Relaxed surfaces of Y6ZrO12 (R-3)

Miller indices refer to the conventional cell with roughly a = 10.0 Å, c = 9.4 Å. A slab's termination, or an adsorbate's site, needn't be the most stable one. Unless it was free, the lattice is the bulk crystal's, which may come from another functional.

A (0001) slab with O added as an adsorbate (73 O, 36 Y and 6 Zr atoms, net moment 1.2 μB), relaxed in RPBE with the first 70 atoms held:
115
Lattice="10.0325 0 0 -0.3689 17.3145 0 0 0 23.6498" pbc="T T F"
O 8.015 5.432 6.457
O 0.439 7.759 6.533
O 2.814 14.089 6.457
O 5.271 16.416 6.533
O 1.304 4.516 6.584
O 6.135 13.174 6.584
O 8.765 1.69 6.789
O 4.164 6.884 6.835
O 3.564 10.347 6.789
O 8.996 15.541 6.835
O 2.027 0.48 6.889
O 6.859 9.137 6.889
Zr 9.806 5.932 7.28
Y 2.558 8.391 7.27
Zr 4.606 14.589 7.28
Y 7.39 17.048 7.27
Y 0.729 2.367 7.393
Y 6.374 6.869 7.36
Y 5.56 11.024 7.393
Y 1.173 15.526 7.36
Y 3.418 4.894 7.622
Y 8.25 13.551 7.622
Y 4.228 0.612 7.705
Y 7.431 3.404 7.653
Y 9.06 9.269 7.705
Y 2.23 12.061 7.653
O 3.031 2.587 7.9
O 7.862 11.245 7.9
O 6.287 1.419 8.024
O 5.682 4.808 7.967
O 1.086 10.076 8.024
O 0.481 13.466 7.967
O 9.383 4.104 8.503
O 1.681 6.127 8.468
O 8.657 7.189 8.51
O 4.182 12.761 8.503
O 6.513 14.784 8.468
O 3.456 15.846 8.51
O 0.663 1.759 9.544
O 2.999 8.358 9.486
O 5.495 10.416 9.544
O 7.83 17.015 9.486
O 6.038 7.23 9.553
O 0.837 15.888 9.553
O 4.238 0.982 9.949
O 7.017 3.229 9.927
O 3.595 4.519 9.858
O 9.07 9.639 9.949
O 1.816 11.887 9.927
O 8.427 13.176 9.858
Y 6.542 1.058 10.415
Y 2.654 2.495 10.402
Y 5.686 5.103 10.405
Y 1.342 9.716 10.415
Y 7.486 11.153 10.402
Y 0.485 13.76 10.405
Zr 0 0 10.575
Zr 4.832 8.657 10.575
Y 9.179 3.554 10.745
Y 2.178 6.162 10.747
Y 8.322 7.599 10.734
Y 3.978 12.212 10.745
Y 7.01 14.819 10.747
Y 3.121 16.256 10.734
O 7.848 5.428 11.223
O 0.594 7.675 11.201
O 2.647 14.085 11.223
O 5.426 16.333 11.201
O 1.236 4.138 11.292
O 6.068 12.795 11.292
O 8.823 1.427 11.619
O 4.164 6.915 11.614
O 3.623 10.084 11.595
O 1.788 0.267 11.677
O 6.665 8.955 11.67
O 8.932 15.547 11.659
O 3.153 2.527 12.628
O 5.458 4.574 12.635
O 1.006 10.109 12.641
O 6.193 1.506 12.657
O 7.966 11.112 12.682
O 0.306 13.221 12.655
O 8.574 7.246 13.119
O 3.329 15.947 13.104
O 9.187 3.887 13.188
O 1.794 6.057 13.221
O 3.992 12.479 13.186
Y 0.602 8.022 13.442
Y 1.468 3.758 13.534
Y 7.419 5.286 13.495
Y 2.296 13.911 13.474
Y 5.258 16.838 13.453
Y 6.222 12.282 13.56
O 6.448 14.756 13.628
Y 9.085 14.779 13.747
Y 8.48 1.948 13.779
Y 4.084 6.324 13.79
Y 3.267 10.417 13.794
Y 2.213 0.241 13.893
Zr 4.985 2.829 13.876
Y 7.124 8.888 13.895
Zr -0.13 11.323 13.898
O 0.636 1.785 14.317
O 2.783 8.18 14.279
O 5.487 10.378 14.332
O 7.616 16.72 14.344
O 6.096 6.965 14.376
O 0.904 15.566 14.404
O 8.338 12.728 14.514
O 4.306 0.971 14.613
O 3.539 4.224 14.611
O 6.823 3.285 14.683
O 9.246 9.53 14.651
O 1.646 11.852 14.703
O 6.897 15.561 14.862

A (0001) slab with CO added as an adsorbate (1 C, 73 O, 36 Y and 6 Zr atoms, net moment 1.6 μB), relaxed in RPBE with the first 70 atoms held:
116
Lattice="10.0325 0 0 -0.3689 17.3145 0 0 0 23.6498" pbc="T T F"
O 8.015 5.432 6.457
O 0.439 7.759 6.533
O 2.814 14.089 6.457
O 5.271 16.416 6.533
O 1.304 4.516 6.584
O 6.135 13.174 6.584
O 8.765 1.69 6.789
O 4.164 6.884 6.835
O 3.564 10.347 6.789
O 8.996 15.541 6.835
O 2.027 0.48 6.889
O 6.859 9.137 6.889
Zr 9.806 5.932 7.28
Y 2.558 8.391 7.27
Zr 4.606 14.589 7.28
Y 7.39 17.048 7.27
Y 0.729 2.367 7.393
Y 6.374 6.869 7.36
Y 5.56 11.024 7.393
Y 1.173 15.526 7.36
Y 3.418 4.894 7.622
Y 8.25 13.551 7.622
Y 4.228 0.612 7.705
Y 7.431 3.404 7.653
Y 9.06 9.269 7.705
Y 2.23 12.061 7.653
O 3.031 2.587 7.9
O 7.862 11.245 7.9
O 6.287 1.419 8.024
O 5.682 4.808 7.967
O 1.086 10.076 8.024
O 0.481 13.466 7.967
O 9.383 4.104 8.503
O 1.681 6.127 8.468
O 8.657 7.189 8.51
O 4.182 12.761 8.503
O 6.513 14.784 8.468
O 3.456 15.846 8.51
O 0.663 1.759 9.544
O 2.999 8.358 9.486
O 5.495 10.416 9.544
O 7.83 17.015 9.486
O 6.038 7.23 9.553
O 0.837 15.888 9.553
O 4.238 0.982 9.949
O 7.017 3.229 9.927
O 3.595 4.519 9.858
O 9.07 9.639 9.949
O 1.816 11.887 9.927
O 8.427 13.176 9.858
Y 6.542 1.058 10.415
Y 2.654 2.495 10.402
Y 5.686 5.103 10.405
Y 1.342 9.716 10.415
Y 7.486 11.153 10.402
Y 0.485 13.76 10.405
Zr 0 0 10.575
Zr 4.832 8.657 10.575
Y 9.179 3.554 10.745
Y 2.178 6.162 10.747
Y 8.322 7.599 10.734
Y 3.978 12.212 10.745
Y 7.01 14.819 10.747
Y 3.121 16.256 10.734
O 7.848 5.428 11.223
O 0.594 7.675 11.201
O 2.647 14.085 11.223
O 5.426 16.333 11.201
O 1.236 4.138 11.292
O 6.068 12.795 11.292
O 8.818 1.448 11.601
O 4.181 6.943 11.64
O 3.657 10.079 11.603
O 8.966 15.555 11.634
O 1.78 0.221 11.683
O 6.749 9.096 11.674
O 5.437 4.516 12.585
O 1.054 10.118 12.626
O 6.24 1.424 12.703
O 2.999 2.44 12.73
O 0.29 13.205 12.719
O 8.597 7.243 13.134
O 8.043 11.593 13.084
O 3.933 12.536 13.14
O 3.391 15.939 13.134
O 1.831 6.044 13.158
O 9.236 3.845 13.293
Y 5.365 16.671 13.438
Y 1.488 3.958 13.466
Y 7.375 5.309 13.499
Y 0.686 7.996 13.454
Y 6.043 12.623 13.524
Y 2.255 13.945 13.478
O 6.681 14.82 13.484
Y 8.21 1.973 13.706
Y 8.997 14.864 13.689
Y 2.37 0.206 13.847
Y 3.998 6.457 13.85
Y 3.381 10.404 13.836
Zr 4.846 2.844 13.907
Y 7.121 8.96 13.903
Zr 0.089 11.288 13.933
O 6.103 7.025 14.324
O 2.818 8.312 14.329
O 5.551 10.502 14.312
O 8.249 12.439 14.341
O 0.899 15.595 14.3
O 4.374 0.941 14.639
O 3.542 4.29 14.646
O 9.298 9.529 14.612
O 0.345 1.282 14.748
O 6.718 3.35 14.654
O 1.763 11.863 14.786
O 8.258 17.172 14.766
C 9.684 0.349 15.446
O 9.973 0.017 16.597

A (0001) slab with CO added as an adsorbate (1 C, 73 O, 36 Y and 6 Zr atoms, net moment 1.2 μB), relaxed in RPBE with the first 70 atoms held:
116
Lattice="10.0325 0 0 -0.3689 17.3145 0 0 0 23.6498" pbc="T T F"
O 8.015 5.432 6.457
O 0.439 7.759 6.533
O 2.814 14.089 6.457
O 5.271 16.416 6.533
O 1.304 4.516 6.584
O 6.135 13.174 6.584
O 8.765 1.69 6.789
O 4.164 6.884 6.835
O 3.564 10.347 6.789
O 8.996 15.541 6.835
O 2.027 0.48 6.889
O 6.859 9.137 6.889
Zr 9.806 5.932 7.28
Y 2.558 8.391 7.27
Zr 4.606 14.589 7.28
Y 7.39 17.048 7.27
Y 0.729 2.367 7.393
Y 6.374 6.869 7.36
Y 5.56 11.024 7.393
Y 1.173 15.526 7.36
Y 3.418 4.894 7.622
Y 8.25 13.551 7.622
Y 4.228 0.612 7.705
Y 7.431 3.404 7.653
Y 9.06 9.269 7.705
Y 2.23 12.061 7.653
O 3.031 2.587 7.9
O 7.862 11.245 7.9
O 6.287 1.419 8.024
O 5.682 4.808 7.967
O 1.086 10.076 8.024
O 0.481 13.466 7.967
O 9.383 4.104 8.503
O 1.681 6.127 8.468
O 8.657 7.189 8.51
O 4.182 12.761 8.503
O 6.513 14.784 8.468
O 3.456 15.846 8.51
O 0.663 1.759 9.544
O 2.999 8.358 9.486
O 5.495 10.416 9.544
O 7.83 17.015 9.486
O 6.038 7.23 9.553
O 0.837 15.888 9.553
O 4.238 0.982 9.949
O 7.017 3.229 9.927
O 3.595 4.519 9.858
O 9.07 9.639 9.949
O 1.816 11.887 9.927
O 8.427 13.176 9.858
Y 6.542 1.058 10.415
Y 2.654 2.495 10.402
Y 5.686 5.103 10.405
Y 1.342 9.716 10.415
Y 7.486 11.153 10.402
Y 0.485 13.76 10.405
Zr 0 0 10.575
Zr 4.832 8.657 10.575
Y 9.179 3.554 10.745
Y 2.178 6.162 10.747
Y 8.322 7.599 10.734
Y 3.978 12.212 10.745
Y 7.01 14.819 10.747
Y 3.121 16.256 10.734
O 7.848 5.428 11.223
O 0.594 7.675 11.201
O 2.647 14.085 11.223
O 5.426 16.333 11.201
O 1.236 4.138 11.292
O 6.068 12.795 11.292
O 1.905 0.454 11.649
O 8.866 1.419 11.597
O 4.156 6.893 11.61
O 3.65 10.078 11.603
O 8.981 15.578 11.634
O 6.655 8.944 11.655
O 6.276 1.465 12.634
O 5.473 4.537 12.726
O 1.031 10.144 12.652
O 7.956 11.339 12.795
O 0.316 13.178 12.801
O 3.175 2.789 13.071
O 9.1 3.884 13.117
O 8.596 7.199 13.11
O 3.424 15.995 13.11
O 3.863 12.508 13.217
O 1.804 6.021 13.37
Y 1.189 3.906 13.503
Y 7.405 5.282 13.516
Y 0.647 8.01 13.456
Y 6.071 12.471 13.457
Y 2.285 14.147 13.492
O 6.719 14.562 13.516
Y 5.54 16.651 13.498
Y 4.064 6.41 13.719
Zr 9.751 11.269 13.695
Y 8.555 1.779 13.826
Y 3.365 10.362 13.815
Y 8.899 15.248 13.807
Y 2.356 0.403 13.881
Zr 5.299 2.656 13.922
Y 7.066 8.923 13.853
O 2.866 8.249 14.226
O 0.894 15.866 14.221
O 0.688 1.867 14.332
O 3.358 3.633 14.329
O 5.508 10.44 14.331
O 7.692 17.006 14.277
O 6.059 6.987 14.363
O 9.168 9.456 14.525
O 4.554 0.876 14.651
O 6.96 3.245 14.802
O 1.614 11.337 15.127
O -0.198 12.561 15.544
C 1.12 12.49 15.576
O 1.877 13.466 15.843

A (0001) slab (96 O, 48 Y and 8 Zr atoms, net moment 1.3 μB), relaxed in r2SCAN+rVV10 with the first 64 atoms held:
152
Lattice="9.8355 0 0 -0.5034 17.1661 0 0 0 27.6161" pbc="T T F"
Y 1.477 3.857 11.647
Y 7.441 5.128 11.6
Y 0.507 7.971 11.616
Y 6.143 12.44 11.647
Y 2.271 13.711 11.6
Y 5.173 16.554 11.616
Zr 4.881 2.815 11.73
Zr -0.288 11.398 11.73
Y 8.285 1.772 11.814
Y 4.086 6.241 11.845
Y 3.116 10.355 11.814
Y 8.752 14.825 11.845
Y 2.321 0.501 11.861
Y 6.987 9.084 11.861
O 2.729 8.112 12.227
O 7.395 16.695 12.227
O 0.668 1.837 12.393
O 6.172 6.999 12.35
O 5.334 10.42 12.393
O 1.002 15.582 12.35
O 4.337 1.04 12.729
O 6.695 3.152 12.731
O 3.661 4.196 12.732
O 9.003 9.623 12.729
O 1.526 11.735 12.731
O 8.327 12.779 12.732
O 1.146 4.248 13.807
O 7.948 5.291 13.809
O 0.471 7.404 13.811
O 5.812 12.831 13.807
O 2.778 13.875 13.809
O 5.137 15.987 13.811
O 4.14 6.607 14.146
O 8.806 15.19 14.146
O 8.471 1.445 14.189
O 3.302 10.028 14.189
O 2.079 0.332 14.312
O 6.745 8.915 14.312
Y 0.722 2.202 14.695
Y 6.358 6.671 14.726
Y 2.486 7.943 14.679
Y 5.388 10.785 14.695
Y 1.189 15.255 14.726
Y 7.152 16.526 14.679
Zr -0.073 5.629 14.809
Zr 4.593 14.212 14.809
Y 4.301 0.473 14.923
Y 7.202 3.316 14.94
Y 3.331 4.587 14.893
Y 8.967 9.056 14.923
Y 2.033 11.899 14.94
Y 7.997 13.17 14.893
O 2.944 2.344 15.306
O 7.61 10.927 15.306
O 6.387 1.23 15.429
O 1.217 9.813 15.429
O 5.549 4.651 15.472
O 0.379 13.234 15.472
O 9.218 3.854 15.808
O 1.741 5.967 15.81
O 8.543 7.01 15.811
O 4.049 12.437 15.808
O 6.407 14.55 15.81
O 3.373 15.593 15.811
O 0.629 1.771 7.575
O 6.125 7.161 7.705
O 5.196 10.349 7.659
O 1.621 11.609 7.939
O 6.818 3.184 7.979
O 3.591 4.399 7.99
O 8.238 12.826 7.958
O 4.15 0.986 8.052
O 8.808 9.563 8.127
Y 0.445 13.368 8.425
Y 6.218 1.208 8.543
Y 2.633 2.504 8.481
Y 5.633 5.09 8.489
Y 7.209 10.988 8.522
O 8.965 15.463 8.548
Zr 4.939 8.565 8.625
Y 1.076 9.642 8.585
Zr 0.141 0.242 8.695
Y 3.74 11.867 8.715
O 2.567 14.068 8.668
O 0.684 7.451 8.758
Y 8.155 7.531 8.8
Y 6.892 14.436 8.797
O 5.47 16.135 8.8
Y 8.89 3.501 8.851
Y 3.236 16.084 8.875
Y 2.187 5.911 8.961
O 7.807 5.371 9.203
O 5.772 12.638 9.209
O 1.156 4.037 9.288
O 4.099 6.844 9.541
O 3.337 9.749 9.498
O 1.835 0.153 9.636
O 8.534 1.281 9.556
O 6.486 8.943 9.711
O 0.269 13.205 10.631
O 6.034 1.409 10.672
O 3.058 2.452 10.709
O 5.441 4.568 10.69
O 0.878 10.004 10.701
O 7.728 11.1 10.742
O 8.416 7.346 11.001
O 3.769 12.289 10.965
O 6.716 14.517 10.963
O 3.32 15.761 10.988
O 9 3.702 11.069
O 1.846 6.017 11.167
O 0.678 1.724 16.891
O 6.056 7.089 16.861
O 0.757 15.666 16.943
O 7.759 16.689 16.877
O 3.073 8.223 16.967
O 5.255 10.29 16.983
O 4.415 0.886 17.194
O 8.997 9.485 17.199
O 8.243 12.852 17.29
O 6.822 3.05 17.382
O 3.486 4.294 17.37
O 1.753 11.589 17.442
Y 2.75 2.209 17.585
Y 1.295 9.436 17.647
Y 7.317 10.805 17.638
Y 6.655 0.847 17.711
Y 5.667 4.984 17.7
Y 0.566 13.53 17.682
Y 3.768 12.119 17.937
Y 7.042 14.768 17.922
Y 8.874 3.423 18.021
Y 2.387 6.238 17.953
Y 8.308 7.377 18.007
Zr 5.015 8.346 17.973
Y 3.158 16.031 18.03
Zr 0.196 0.111 18.064
O 0.642 7.468 18.445
O 2.704 13.926 18.405
O 7.775 5.31 18.467
O 5.362 16.034 18.474
O 5.847 12.702 18.726
O 9.17 15.214 18.747
O 2.107 0.38 18.771
O 4.363 6.639 18.848
O 6.786 8.907 18.792
O 8.6 1.32 18.859
O 0.921 4.599 18.907
O 1.218 3.34 19.207
O 3.674 10.024 19.261
O 7.022 12.713 19.388
O 2.563 9.58 19.784

A (0001) slab (96 O, 48 Y and 8 Zr atoms), relaxed in r2SCAN+rVV10:
152
Lattice="9.8355 0 0 -0.5034 17.1661 0 0 0 26.5396" pbc="T T F"
O 1.121 4.35 7.688
O 0.321 7.635 7.711
O 5.787 12.933 7.688
O 4.987 16.218 7.711
O 7.684 5.315 7.761
O 2.515 13.898 7.761
O 3.964 6.749 8.037
O 8.631 15.332 8.037
O 1.927 0.475 8.136
O 8.335 1.622 8.113
O 6.593 9.058 8.136
O 3.165 10.205 8.113
Zr 9.614 5.771 8.456
Zr 4.445 14.354 8.456
Y 0.622 2.372 8.576
Y 6.153 6.782 8.576
Y 2.33 8.101 8.56
Y 5.288 10.956 8.576
Y 0.984 15.365 8.576
Y 6.997 16.684 8.56
Y 3.1 4.809 8.748
Y 7.766 13.392 8.748
Y 4.14 0.528 8.833
Y 8.806 9.111 8.833
Y 7.165 3.466 8.94
Y 1.995 12.049 8.94
O 2.867 2.476 9.075
O 7.533 11.059 9.075
O 6.225 1.409 9.264
O 5.368 4.732 9.311
O 1.055 9.992 9.264
O 0.198 13.315 9.311
O 8.389 7.117 9.646
O 3.22 15.7 9.646
O 9.157 4.021 9.684
O 1.558 6.126 9.652
O 3.987 12.604 9.684
O 6.224 14.709 9.652
O 0.588 1.791 10.728
O 5.881 7.179 10.717
O 2.846 8.263 10.732
O 5.254 10.374 10.728
O 0.711 15.762 10.717
O 7.512 16.846 10.732
O 3.426 4.424 11.017
O 8.092 13.007 11.017
O 4.203 0.959 11.054
O 8.869 9.542 11.054
O 6.861 3.306 11.241
O 1.692 11.889 11.241
Y 6.436 1.054 11.646
Y 2.583 2.345 11.604
Y 5.472 5.159 11.635
Y 1.267 9.637 11.646
Y 7.249 10.928 11.604
Y 0.302 13.742 11.635
Zr 0.006 0.005 11.721
Zr 4.672 8.588 11.721
Y 2.086 6.261 11.836
Y 8.087 7.529 11.807
Y 6.752 14.844 11.836
Y 2.917 16.112 11.807
Y 9.09 3.454 11.875
Y 3.921 12.037 11.875
O 7.698 5.303 12.254
O 2.528 13.886 12.254
O 1.318 4.182 12.369
O 0.469 7.619 12.368
O 5.984 12.765 12.369
O 5.135 16.202 12.368
O 1.807 0.337 12.728
O 8.636 1.379 12.732
O 4.125 6.81 12.721
O 6.473 8.92 12.728
O 3.466 9.962 12.732
O 8.791 15.394 12.721
O 6.081 1.435 13.807
O 3.074 2.478 13.812
O 5.422 4.587 13.819
O 0.911 10.018 13.807
O 7.74 11.061 13.812
O 0.252 13.17 13.819
O 9.078 3.778 14.171
O 8.229 7.215 14.17
O 3.908 12.361 14.171
O 3.059 15.798 14.17
O 1.849 6.095 14.285
O 6.515 14.678 14.285
Y 1.46 3.869 14.732
Y 7.461 5.137 14.703
Y 0.457 7.944 14.664
Y 6.126 12.452 14.732
Y 2.292 13.72 14.703
Y 5.123 16.527 14.664
Zr 4.875 2.809 14.818
Zr -0.295 11.393 14.818
Y 2.298 0.469 14.936
Y 8.28 1.76 14.893
Y 4.076 6.239 14.905
Y 6.965 9.052 14.936
Y 3.111 10.343 14.893
Y 8.742 14.822 14.905
O 2.686 8.092 15.298
O 7.352 16.675 15.298
O 0.678 1.855 15.485
O 6.121 6.974 15.523
O 5.344 10.438 15.485
O 0.952 15.557 15.523
O 4.293 1.023 15.812
O 6.701 3.134 15.807
O 3.666 4.219 15.823
O 8.959 9.606 15.812
O 1.532 11.717 15.807
O 8.332 12.802 15.823
O 1.158 4.281 16.893
O 7.989 5.272 16.887
O 0.391 7.377 16.856
O 5.824 12.864 16.893
O 2.819 13.855 16.887
O 5.057 15.96 16.856
O 4.179 6.666 17.228
O 8.845 15.249 17.228
O 8.492 1.405 17.276
O 3.323 9.988 17.276
O 2.015 0.339 17.464
O 6.681 8.922 17.464
Y 2.382 7.932 17.599
Y 7.048 16.515 17.599
Y 0.741 2.286 17.707
Y 5.407 10.869 17.707
Y 6.447 6.589 17.791
Y 1.277 15.172 17.791
Y 4.259 0.442 17.963
Y 7.217 3.297 17.979
Y 3.394 4.615 17.963
Y 8.925 9.025 17.963
Y 2.047 11.88 17.979
Y 8.06 13.199 17.963
Zr -0.067 5.626 18.083
Zr 4.599 14.209 18.083
O 6.382 1.193 18.426
O 2.954 2.339 18.403
O 1.212 9.776 18.426
O 7.62 10.922 18.403
O 5.583 4.649 18.503
O 0.413 13.232 18.503
O 9.226 3.762 18.829
O 1.863 6.083 18.778
O 4.057 12.346 18.829
O 6.529 14.666 18.778
O 8.427 7.048 18.852
O 3.257 15.631 18.852

A (21-31) slab (48 O, 24 Y and 4 Zr atoms, net moment 5.9 μB), relaxed in r2SCAN+rVV10:
76
Lattice="6.4207 0 0 2.8343 13.1842 0 0 0 26.4968" pbc="T T F"
O 1.804 7.381 7.718
O 5.04 5.498 7.787
O 1.971 3.859 7.936
O 4.976 9.629 7.92
O 4.707 12.937 8.139
O 8.457 11.28 8.166
Y 5.957 7.518 8.397
Y 2.729 1.89 8.715
Y 6.247 11.394 8.662
Y 3.006 5.606 8.819
Y 2.764 9.275 8.767
Y 6.427 4.026 8.854
Zr 9.231 13.081 8.87
O 4.359 0.331 9.142
O 0.499 1.874 9.101
O 4.276 3.671 9.216
O 4.047 7.525 9.492
O 6.924 9.187 9.482
O 7.172 6.105 9.58
O 5.9 11.373 10.797
O 2.97 12.917 10.807
O 2.899 2.084 10.876
O 2.884 9.71 10.883
O 6.582 3.835 11.122
O 2.861 5.393 11.101
Y 4.108 0.126 11.493
Y 4.332 3.75 11.637
Zr 7.317 5.734 11.748
Y 3.76 7.614 11.673
Y 0.887 1.722 11.781
Y 7.241 9.715 11.79
Y 3.957 11.31 12.058
O 5.308 6.043 12.183
O 8.003 7.627 12.244
O 5.181 1.739 12.521
O 5.129 9.288 12.502
O 2.205 0.02 12.702
O 7.991 11.68 12.736
O 4.048 3.92 13.794
O 7.518 5.445 13.761
O 1.072 2.202 13.976
O 3.958 7.836 13.994
O 7.505 9.498 14.253
O 3.78 11.082 14.314
Y 5.131 5.815 14.438
Y 5.366 2.218 14.716
Y 1.846 7.409 14.707
Zr 8.191 11.39 14.749
Y 5.327 9.51 14.824
Y 1.921 0.19 14.859
Y 2.145 3.815 15.003
O 6.092 0.105 15.374
O 6.226 11.732 15.396
O 3.354 1.856 15.621
O 6.204 7.414 15.613
O 6.117 4.207 15.69
O 3.188 5.752 15.7
O 8.336 11.02 16.917
O 2.164 7.938 17.015
O 5.04 9.6 17.005
O 1.977 0.269 17.281
O 5.754 2.066 17.395
O 1.895 3.61 17.355
Zr 6.277 4.044 17.627
Y 9.081 13.098 17.643
Y 6.324 7.849 17.729
Y 6.082 11.519 17.678
Y 3.524 2.051 17.782
Y 2.841 5.731 17.835
Y 3.13 9.607 18.099
O 7.052 5.845 18.331
O 4.38 4.188 18.358
O 4.283 0.081 18.56
O 4.111 7.495 18.577
O 4.048 11.627 18.71
O 7.284 9.743 18.779

A (21-31) slab (72 O, 36 Y and 6 Zr atoms, net moment 4 μB), relaxed in r2SCAN+rVV10 with the first 50 atoms held:
114
Lattice="6.4207 0 0 2.8343 13.1842 0 0 0 32.6374" pbc="T T F"
O 5.303 5.995 12.258
O 8.022 7.615 12.259
O 5.086 9.309 12.454
O 2.258 0.077 12.601
O 5.329 1.721 12.642
O 8.04 11.657 12.706
O 7.468 5.467 13.791
O 0.924 2.219 13.855
O 3.996 3.863 13.896
O 4.002 7.816 14.043
O 7.486 9.509 14.238
O 3.785 11.13 14.239
Y 5.139 5.755 14.536
Y 1.841 7.418 14.639
Y 1.841 0.11 14.752
Y 5.301 9.539 14.815
Zr 8.199 11.416 14.784
Y 5.301 2.231 14.928
Y 2.004 3.894 15.031
O 6.077 0.139 15.329
O 6.192 11.703 15.328
O 3.14 1.833 15.524
O 3.147 5.785 15.671
O 6.218 7.429 15.712
O 6.095 4.181 15.777
O 1.813 7.927 16.925
O 8.357 11.176 16.861
O 4.885 9.572 16.966
O 2.056 0.34 17.113
O 5.541 2.033 17.308
O 1.84 3.654 17.309
Y 6.028 11.463 17.606
Y 9.151 13.126 17.709
Y 2.73 5.818 17.823
Y 3.356 2.063 17.885
Zr 6.253 3.94 17.854
Y 6.19 7.939 17.998
Y 2.893 9.602 18.102
O 4.246 4.227 18.398
O 6.966 5.848 18.4
O 4.029 7.541 18.594
O 4.036 11.493 18.741
O 6.984 9.889 18.847
O 7.107 13.137 18.783
O 6.412 3.7 19.931
O 6.289 0.451 19.995
O 2.939 2.096 20.036
O 2.945 6.048 20.183
O 6.429 7.741 20.378
O 2.729 9.362 20.379
O 1.843 7.374 7.718
O 5.077 5.49 7.809
O 1.979 3.867 7.926
O 5.026 9.628 7.946
O 4.758 12.975 8.091
O 8.516 11.283 8.158
Y 5.977 7.501 8.399
Y 6.294 11.412 8.622
Y 2.805 1.947 8.691
Y 3.047 5.556 8.813
Y 2.812 9.265 8.761
Zr 2.865 13.092 8.824
Y 6.473 4.034 8.864
O 4.427 0.36 9.09
O 0.616 1.875 9.236
O 4.322 3.671 9.299
O 4.074 7.505 9.515
O 6.953 9.195 9.467
O 7.185 6.108 9.618
O 5.956 11.409 10.761
O 2.982 12.903 10.764
O 3.058 2.1 10.907
O 2.883 9.694 10.871
O 2.87 5.371 11.146
O 6.616 3.84 11.152
Y 4.194 0.086 11.474
Y 0.98 1.718 11.611
Y 4.385 3.806 11.705
Zr 7.32 5.732 11.74
Y 3.782 7.592 11.682
Y 7.25 9.724 11.793
Y 3.962 11.31 12.002
Y 4.069 4.047 20.635
Y 7.202 5.633 20.844
Zr 7.132 9.624 20.898
Y 3.646 11.551 20.932
Y 4.217 0.455 21.027
Y 4.249 7.764 20.955
Y 1.003 2.087 21.163
O 5.161 9.986 21.491
O 7.836 11.517 21.485
O 2.139 0.072 21.731
O 5.148 5.662 21.767
O 5.049 2.453 21.874
O 2.076 3.948 21.876
O 7.267 9.249 23.019
O 3.957 7.852 23.123
O 7.499 6.162 23.171
O 3.709 11.686 23.339
O 4.581 0.297 23.402
O 0.77 1.812 23.547
Zr 5.166 2.265 23.814
Y 4.984 9.801 23.824
Y 7.979 11.322 23.774
Y 2.392 0.225 23.946
Y 5.219 6.092 23.876
Y 1.737 3.945 24.015
Y 2.054 7.856 24.238
O 3.273 2.382 24.547
O 5.936 4.073 24.48
O 3.005 5.729 24.691
O 6.052 11.49 24.711
O 2.955 9.866 24.829
O 6.188 7.983 24.92
